Relaxed structures: Fd-3m Ge(100) on Fmmm Rb2P3(011)

5 cells of Ge(100) on 1 of Rb2P3(011), with [031] along [01-1]; the film is strained by +0.2% and −2.5% in the plane and +1.2% along its normal. The learned potential PET-MAD placed the film on the substrate, for up to three pairs of terminations. DFT then relaxed up to 6 Å on each side of the interface, with the rest of the substrate held and the rest of the film rigid, and the same atoms of each slab alone.

The interface (Ge80H10P36Rb24), relaxed in r2SCAN+rVV10:
150
Lattice="8.721 0 0 0 8.9601 0 0 0 60.48" pbc="T T F"
Rb 4.989 4.486 6.737
P 2.519 0 7.496
P 3.44 1.822 8.066
P 3.427 7.132 8.077
Rb 0.039 2.087 8.771
Rb 0.034 6.871 8.766
P 5.375 1.837 8.983
P 5.361 7.108 9.004
P 6.16 8.954 9.797
Rb 3.33 4.479 10.396
Rb 3.031 0.004 10.944
P 0.03 4.483 11.367
P 0.906 6.339 12.044
P 0.896 2.627 12.055
Rb 6.181 2.24 12.614
Rb 6.181 6.72 12.614
P 2.717 2.626 13.204
P 2.717 6.334 13.204
P 3.626 4.48 13.803
Rb 0.669 0 14.364
Rb 0.337 4.48 14.869
P 6.101 0 15.431
P 7.01 1.854 16.029
P 7.01 7.106 16.029
Rb 3.546 2.24 16.619
Rb 3.546 6.72 16.619
P 0.082 1.854 17.209
P 0.082 7.106 17.209
P 0.991 0 17.807
Rb 6.755 4.48 18.369
Rb 6.422 0 18.874
P 3.465 4.48 19.436
P 4.374 2.626 20.034
P 4.374 6.334 20.034
Rb 0.91 2.24 20.624
Rb 0.91 6.72 20.624
P 6.167 2.626 21.214
P 6.167 6.334 21.214
P 7.076 4.48 21.812
Rb 4.119 0 22.374
Rb 3.787 4.48 22.879
P 0.83 0 23.44
P 1.739 1.854 24.039
P 1.739 7.106 24.039
Rb 6.996 2.24 24.629
Rb 6.996 6.72 24.629
P 3.531 1.856 25.243
P 3.565 7.106 25.174
P 4.471 8.959 25.808
Rb 1.486 4.473 26.257
Rb 1.233 8.907 26.977
P 7.109 4.691 27.603
P 7.871 2.598 27.791
Rb 4.271 6.49 28.427
Rb 4.589 2.37 28.731
P 0.654 2.424 29.302
P 7.444 5.826 29.415
P 2.01 4.169 29.537
P 0.923 6.16 29.474
Rb 7.098 0.023 30.009
Ge 5.941 5.054 31.149
Ge 3.959 8.585 31.109
Ge 1.72 7.325 31.491
Ge 0.146 2.294 31.658
Ge 2.359 3.415 31.789
Ge 5.408 7.081 32.574
Ge 0.34 0.041 32.743
Ge 3.771 1.585 32.69
Ge 7.218 3.718 32.752
Ge 2.001 5.452 33.033
Ge 7.162 8.076 34.048
Ge 5.521 2.614 34.121
Ge 2.038 0.887 34.276
Ge 0.158 4.573 34.323
Ge 3.88 6.243 34.293
Ge 6.372 0.867 35.594
Ge 1.109 2.715 35.634
Ge 4.662 4.388 35.626
Ge 8.041 6.385 35.643
Ge 2.908 8.03 35.655
Ge 8.106 1.791 37.067
Ge 2.874 3.583 37.067
Ge 6.362 5.375 37.067
Ge 1.13 7.167 37.067
Ge 4.618 8.959 37.067
Ge 3.746 1.791 38.486
Ge 7.235 3.583 38.486
Ge 2.002 5.375 38.486
Ge 5.49 7.167 38.486
Ge 0.258 8.959 38.486
Ge 2.002 0.895 39.93
Ge 5.49 2.687 39.93
Ge 0.258 4.479 39.93
Ge 3.746 6.271 39.93
Ge 7.234 8.063 39.93
Ge 6.362 0.895 41.349
Ge 1.13 2.687 41.349
Ge 4.618 4.479 41.349
Ge 8.107 6.271 41.349
Ge 2.874 8.063 41.349
Ge 8.106 1.791 42.792
Ge 2.874 3.583 42.792
Ge 6.362 5.375 42.792
Ge 1.13 7.167 42.792
Ge 4.618 8.959 42.792
Ge 3.746 1.791 44.212
Ge 7.235 3.583 44.212
Ge 2.002 5.375 44.212
Ge 5.49 7.167 44.212
Ge 0.258 8.959 44.212
Ge 2.002 0.895 45.655
Ge 5.49 2.687 45.655
Ge 0.258 4.479 45.655
Ge 3.746 6.271 45.655
Ge 7.234 8.063 45.655
Ge 6.362 0.895 47.075
Ge 1.13 2.687 47.075
Ge 4.618 4.479 47.075
Ge 8.107 6.271 47.075
Ge 2.874 8.063 47.075
Ge 8.108 1.79 48.518
Ge 2.875 3.582 48.518
Ge 6.364 5.374 48.518
Ge 1.131 7.166 48.518
Ge 4.619 8.958 48.518
Ge 3.747 1.79 49.941
Ge 7.235 3.582 49.941
Ge 2.002 5.374 49.941
Ge 5.491 7.166 49.941
Ge 0.258 8.958 49.941
Ge 2.003 0.893 51.376
Ge 5.492 2.685 51.376
Ge 0.259 4.477 51.376
Ge 3.748 6.269 51.376
Ge 7.236 8.061 51.376
Ge 6.377 0.899 52.757
Ge 1.145 2.691 52.757
Ge 4.633 4.483 52.757
Ge 8.121 6.275 52.757
Ge 2.889 8.067 52.757
H 5.307 0.422 53.719
H 7.464 1.386 53.695
H 0.074 2.214 53.719
H 2.231 3.178 53.695
H 3.562 4.006 53.719
H 5.719 4.97 53.695
H 7.051 5.798 53.719
H 0.487 6.762 53.695
H 1.818 7.59 53.719
H 3.975 8.554 53.695

The strained slab of Fd-3m Ge(100) alone (Ge80H10), relaxed in r2SCAN+rVV10:
90
Lattice="8.721 0 0 0 8.9601 0 0 0 35.84" pbc="T T F"
Ge 3.312 3.765 6.645
Ge 4.121 8.759 6.641
Ge 0.166 2.183 6.886
Ge 5.448 4.922 7.391
Ge 2.044 7.622 7.452
Ge 0.234 0.116 8.233
Ge 3.75 1.786 8.183
Ge 7.215 3.433 8.233
Ge 2.118 5.292 8.227
Ge 5.361 7.243 8.207
Ge 0.249 4.507 9.628
Ge 7.222 8.035 9.629
Ge 2.028 1.01 9.736
Ge 5.482 2.549 9.73
Ge 3.752 6.249 9.818
Ge 1.089 2.744 11.141
Ge 4.641 4.398 11.143
Ge 8.095 6.273 11.095
Ge 2.858 8.105 11.143
Ge 6.391 0.822 11.15
Ge 8.103 1.783 12.575
Ge 2.871 3.575 12.575
Ge 6.359 5.367 12.575
Ge 1.127 7.16 12.575
Ge 4.615 8.951 12.575
Ge 3.743 1.783 13.994
Ge 7.231 3.575 13.994
Ge 1.999 5.367 13.994
Ge 5.487 7.159 13.994
Ge 0.255 8.951 13.994
Ge 1.999 0.887 15.438
Ge 5.487 2.679 15.438
Ge 0.254 4.471 15.438
Ge 3.743 6.263 15.438
Ge 7.231 8.056 15.438
Ge 6.359 0.887 16.857
Ge 1.127 2.679 16.857
Ge 4.615 4.471 16.857
Ge 8.104 6.263 16.857
Ge 2.871 8.055 16.857
Ge 8.103 1.783 18.3
Ge 2.871 3.575 18.3
Ge 6.359 5.367 18.3
Ge 1.127 7.16 18.3
Ge 4.615 8.951 18.3
Ge 3.743 1.783 19.72
Ge 7.231 3.575 19.72
Ge 1.999 5.367 19.72
Ge 5.487 7.159 19.72
Ge 0.255 8.951 19.72
Ge 1.999 0.887 21.163
Ge 5.487 2.679 21.163
Ge 0.254 4.471 21.163
Ge 3.743 6.263 21.163
Ge 7.231 8.056 21.163
Ge 6.359 0.887 22.583
Ge 1.127 2.679 22.583
Ge 4.615 4.471 22.583
Ge 8.104 6.263 22.583
Ge 2.871 8.055 22.583
Ge 8.104 1.783 24.026
Ge 2.872 3.575 24.026
Ge 6.36 5.367 24.026
Ge 1.128 7.159 24.026
Ge 4.616 8.951 24.026
Ge 3.743 1.782 25.449
Ge 7.232 3.574 25.449
Ge 1.999 5.366 25.449
Ge 5.488 7.158 25.449
Ge 0.255 8.95 25.449
Ge 2 0.885 26.884
Ge 5.489 2.678 26.884
Ge 0.256 4.47 26.884
Ge 3.744 6.261 26.884
Ge 7.233 8.053 26.884
Ge 6.374 0.891 28.265
Ge 1.142 2.683 28.265
Ge 4.63 4.475 28.265
Ge 8.118 6.267 28.265
Ge 2.886 8.059 28.265
H 5.303 0.414 29.227
H 7.46 1.379 29.203
H 0.071 2.207 29.227
H 2.228 3.171 29.203
H 3.559 3.998 29.227
H 5.716 4.963 29.203
H 7.048 5.79 29.227
H 0.484 6.755 29.203
H 1.815 7.582 29.227
H 3.972 8.547 29.203

The interface (Ge80H10P36Rb24), relaxed in r2SCAN+rVV10:
150
Lattice="8.721 0 0 0 8.9601 0 0 0 61.44" pbc="T T F"
Rb 5.446 8.947 6.933
P 2.413 0.004 8.238
P 3.371 1.865 8.691
P 3.359 7.099 8.698
Rb 8.702 2.193 9.426
Rb 8.702 6.768 9.421
P 5.281 1.862 9.685
P 5.274 7.088 9.69
P 6.137 8.954 10.366
Rb 3.339 4.481 10.946
Rb 2.999 0.003 11.595
P 0.017 4.484 12.053
P 0.899 2.628 12.7
P 0.909 6.337 12.69
Rb 6.181 2.24 13.253
Rb 6.181 6.72 13.253
P 2.717 2.626 13.844
P 2.717 6.334 13.844
P 3.626 4.48 14.442
Rb 0.669 0 15.003
Rb 0.337 4.48 15.508
P 6.101 0 16.07
P 7.01 1.854 16.668
P 7.01 7.106 16.668
Rb 3.546 2.24 17.258
Rb 3.546 6.72 17.258
P 0.082 1.854 17.848
P 0.082 7.106 17.848
P 0.991 0 18.446
Rb 6.755 4.48 19.008
Rb 6.422 0 19.513
P 3.465 4.48 20.075
P 4.374 2.626 20.673
P 4.374 6.334 20.673
Rb 0.91 2.24 21.263
Rb 0.91 6.72 21.263
P 6.167 2.626 21.853
P 6.167 6.334 21.853
P 7.076 4.48 22.451
Rb 4.119 0 23.013
Rb 3.787 4.48 23.518
P 0.83 0 24.079
P 1.739 1.854 24.678
P 1.739 7.106 24.678
Rb 6.996 2.24 25.268
Rb 6.996 6.72 25.268
P 3.541 1.853 25.878
P 3.523 7.113 25.878
P 4.467 -0.001 26.449
Rb 1.732 4.435 26.934
Rb 1.198 0.113 27.732
P 7.119 4.643 27.953
P 7.324 2.66 28.612
P 8.282 6.309 28.563
Rb 4.675 6.917 29.273
Rb 4.184 2.034 29.57
P 1.189 6 30.015
P 8.552 2.243 30.349
P 1.442 3.768 30.273
Rb 7.283 5.199 31.438
Ge 6.713 1.395 31.82
Ge 3.111 8.455 31.935
Ge 4.386 4.692 32.028
Ge 0.934 7.223 32.258
Ge 2.236 3.604 32.495
Ge 7.863 8.717 33.296
Ge 5.902 3.188 33.43
Ge 4.22 6.778 33.434
Ge 2.59 1.358 33.487
Ge 0.902 5.194 33.736
Ge 6.094 7.692 34.752
Ge 0.774 0.614 34.916
Ge 7.69 4.171 34.879
Ge 4.314 2.243 34.978
Ge 2.665 6.017 35.139
Ge 5.232 0.469 36.329
Ge 8.633 2.408 36.327
Ge 6.91 5.97 36.323
Ge 3.472 4.093 36.374
Ge 1.661 7.815 36.391
Ge 6.923 1.47 37.788
Ge 1.69 3.262 37.788
Ge 5.179 5.054 37.788
Ge 8.667 6.846 37.788
Ge 3.434 8.638 37.788
Ge 2.562 1.47 39.208
Ge 6.051 3.262 39.208
Ge 0.818 5.054 39.208
Ge 4.307 6.846 39.208
Ge 7.795 8.638 39.208
Ge 0.818 0.574 40.651
Ge 4.306 2.366 40.651
Ge 7.795 4.158 40.651
Ge 2.562 5.95 40.651
Ge 6.051 7.742 40.651
Ge 5.179 0.574 42.071
Ge 8.667 2.365 42.071
Ge 3.435 4.158 42.071
Ge 6.923 5.95 42.071
Ge 1.69 7.742 42.071
Ge 6.923 1.47 43.514
Ge 1.69 3.262 43.514
Ge 5.179 5.054 43.514
Ge 8.667 6.846 43.514
Ge 3.434 8.638 43.514
Ge 2.562 1.47 44.934
Ge 6.051 3.262 44.934
Ge 0.818 5.054 44.934
Ge 4.307 6.846 44.934
Ge 7.795 8.638 44.934
Ge 0.818 0.574 46.377
Ge 4.306 2.366 46.377
Ge 7.795 4.158 46.377
Ge 2.562 5.95 46.377
Ge 6.051 7.742 46.377
Ge 5.179 0.574 47.797
Ge 8.667 2.365 47.797
Ge 3.435 4.158 47.797
Ge 6.923 5.95 47.797
Ge 1.69 7.742 47.797
Ge 6.924 1.469 49.24
Ge 1.692 3.261 49.24
Ge 5.18 5.053 49.24
Ge 8.668 6.845 49.24
Ge 3.436 8.637 49.24
Ge 2.563 1.469 50.662
Ge 6.051 3.261 50.662
Ge 0.819 5.053 50.662
Ge 4.307 6.845 50.662
Ge 7.795 8.637 50.662
Ge 0.82 0.572 52.098
Ge 4.308 2.364 52.098
Ge 7.797 4.156 52.098
Ge 2.564 5.948 52.098
Ge 6.052 7.74 52.098
Ge 5.194 0.577 53.479
Ge 8.682 2.369 53.479
Ge 3.449 4.162 53.479
Ge 6.938 5.954 53.479
Ge 1.705 7.745 53.479
H 4.123 0.101 54.441
H 6.28 1.065 54.417
H 7.611 1.893 54.441
H 1.047 2.857 54.417
H 2.379 3.685 54.441
H 4.536 4.649 54.417
H 5.867 5.477 54.441
H 8.024 6.441 54.417
H 0.635 7.269 54.441
H 2.792 8.233 54.417
